Relaxed structures: P63mc ZnO(10-10) on I4/mmm Na2HgO2(001)

2 cells of ZnO(10-10) on 3 of Na2HgO2(001), with [1-210] along [010]; the film is strained by +3.6% and −3.4% in the plane and −0.4% along its normal. The learned potential PET-MAD placed the film on the substrate, for up to three pairs of terminations. DFT then relaxed up to 6 Å on each side of the interface, with the rest of the substrate held and the rest of the film rigid, and the same atoms of each slab alone.

The interface (9 Hg, 18 Na, 50 O and 32 Zn atoms), relaxed in r2SCAN+rVV10:
109
Lattice="3.349 0 0 0 10.047 0 0 0 53.76" pbc="T T F"
Na 1.682 1.675 6.804
Na 1.682 5.024 6.804
Na 1.682 8.373 6.804
O 0.01 -0.001 7.123
O 0.01 3.348 7.123
O 0.01 6.697 7.123
Hg 0.006 0.003 9.116
Hg 0.006 3.352 9.116
Hg 0.006 6.701 9.116
O 3.346 -0.001 11.098
O 3.346 3.348 11.098
O 3.346 6.697 11.098
Na 1.675 1.675 11.46
Na 1.675 5.024 11.46
Na 1.675 8.373 11.46
Na 0 0 13.385
Na 0 3.349 13.385
Na 0 6.698 13.385
O 1.675 1.675 13.755
O 1.675 5.024 13.755
O 1.675 8.373 13.755
Hg 1.675 1.675 15.751
Hg 1.675 5.024 15.751
Hg 1.675 8.373 15.751
O 1.675 1.675 17.745
O 1.675 5.024 17.745
O 1.675 8.373 17.745
Na 0 0 18.116
Na 0 3.349 18.116
Na 0 6.698 18.116
Na 1.676 1.684 20.029
Na 1.676 8.357 20.059
Na 1.677 5.031 20.216
O 0 10.04 20.226
O 0.002 3.348 20.586
O 0.002 6.71 20.673
Hg 0.007 0.019 22.178
Hg 0.007 3.238 22.571
Hg 0.006 6.789 22.663
O 0.012 0.036 24.114
O 0.012 3.183 24.576
Na 1.686 1.458 24.734
O 0.01 6.801 24.674
Na 1.686 8.684 24.824
Na 1.684 5.012 25.053
Zn 0.008 2.793 26.647
Zn 0.007 7.376 26.66
O 0.005 9.339 26.744
O 0.006 4.678 26.91
O 1.682 1.97 27.327
Zn 1.68 9.963 27.503
O 1.682 6.998 27.566
Zn 1.681 5.059 27.81
Zn 1.681 2.403 29.351
Zn 1.681 7.577 29.445
O 1.681 9.54 29.459
O 1.681 4.365 29.6
O 0.007 1.939 30.281
O 0.007 6.97 30.309
Zn 0.006 10.014 30.341
Zn 0.007 4.985 30.37
Zn 0.006 2.451 32.218
O 0.006 4.434 32.229
Zn 0.006 7.475 32.218
O 0.006 9.457 32.229
O 1.681 1.921 33.108
Zn 1.681 4.963 33.119
O 1.681 6.945 33.108
Zn 1.681 9.987 33.119
Zn 1.681 2.451 35.005
O 1.681 4.434 35.016
Zn 1.681 7.475 35.005
O 1.681 9.457 35.016
O 0.007 1.921 35.896
Zn 0.006 4.963 35.906
O 0.007 6.945 35.896
Zn 0.006 9.987 35.906
Zn 0.006 2.451 37.792
O 0.006 4.434 37.803
Zn 0.006 7.475 37.792
O 0.006 9.457 37.803
O 1.681 1.921 38.683
Zn 1.681 4.963 38.693
O 1.681 6.945 38.683
Zn 1.681 9.987 38.693
Zn 1.681 2.451 40.579
O 1.681 4.434 40.59
Zn 1.681 7.475 40.579
O 1.681 9.457 40.59
O 0.007 1.921 41.47
Zn 0.006 4.963 41.48
O 0.007 6.945 41.47
Zn 0.006 9.987 41.48
Zn 0.006 2.437 43.382
O 0.007 4.422 43.368
Zn 0.006 7.46 43.382
O 0.007 9.445 43.368
Zn 1.681 4.976 44.203
Zn 1.681 9.999 44.203
O 1.681 1.92 44.252
O 1.681 6.944 44.252
O 1.679 4.425 46.133
O 1.679 9.449 46.133
Zn 1.679 2.456 46.23
Zn 1.679 7.479 46.23
Zn 0.005 0.105 46.713
Zn 0.005 5.129 46.713
O 0.004 1.941 46.988
O 0.004 6.964 46.988

The strained slab of P63mc ZnO(10-10) alone (32 O and 32 Zn atoms), relaxed in r2SCAN+rVV10:
64
Lattice="3.349 0 0 0 10.047 0 0 0 33.6" pbc="T T F"
O 0.007 4.447 6.662
O 0.006 9.471 6.662
Zn 0.007 2.612 6.936
Zn 0.008 7.635 6.936
Zn 1.682 4.962 7.42
Zn 1.681 9.986 7.421
O 1.682 1.909 7.517
O 1.683 6.932 7.516
Zn 1.682 2.46 9.446
O 1.682 4.427 9.396
Zn 1.681 7.483 9.446
O 1.682 9.45 9.397
O 0.007 1.906 10.281
Zn 0.008 4.944 10.267
O 0.007 6.93 10.281
Zn 0.008 9.967 10.267
Zn 0.008 2.447 12.168
O 0.008 4.429 12.179
Zn 0.008 7.47 12.168
O 0.008 9.452 12.179
O 1.683 1.917 13.059
Zn 1.682 4.958 13.069
O 1.683 6.94 13.059
Zn 1.682 9.982 13.069
Zn 1.682 2.447 14.955
O 1.682 4.429 14.966
Zn 1.682 7.47 14.955
O 1.682 9.452 14.966
O 0.008 1.917 15.846
O 0.008 6.94 15.846
Zn 0.008 4.958 15.857
Zn 0.008 9.982 15.857
Zn 0.008 2.447 17.742
Zn 0.008 7.47 17.742
O 0.008 4.429 17.753
O 0.008 9.452 17.753
O 1.683 1.917 18.633
Zn 1.682 4.958 18.644
O 1.683 6.94 18.633
Zn 1.682 9.982 18.644
Zn 1.682 2.447 20.529
O 1.682 4.429 20.541
Zn 1.682 7.47 20.529
O 1.682 9.452 20.541
O 0.008 1.917 21.42
Zn 0.008 4.958 21.431
O 0.008 6.94 21.42
Zn 0.008 9.982 21.431
Zn 0.008 2.432 23.332
O 0.009 4.417 23.319
Zn 0.008 7.455 23.332
O 0.009 9.44 23.319
O 1.683 1.916 24.202
Zn 1.683 4.971 24.153
O 1.683 6.939 24.202
Zn 1.683 9.995 24.153
O 1.68 4.42 26.083
O 1.68 9.444 26.083
Zn 1.68 2.451 26.18
Zn 1.68 7.475 26.18
Zn 0.006 0.101 26.663
Zn 0.006 5.124 26.663
O 0.005 1.936 26.938
O 0.005 6.96 26.938
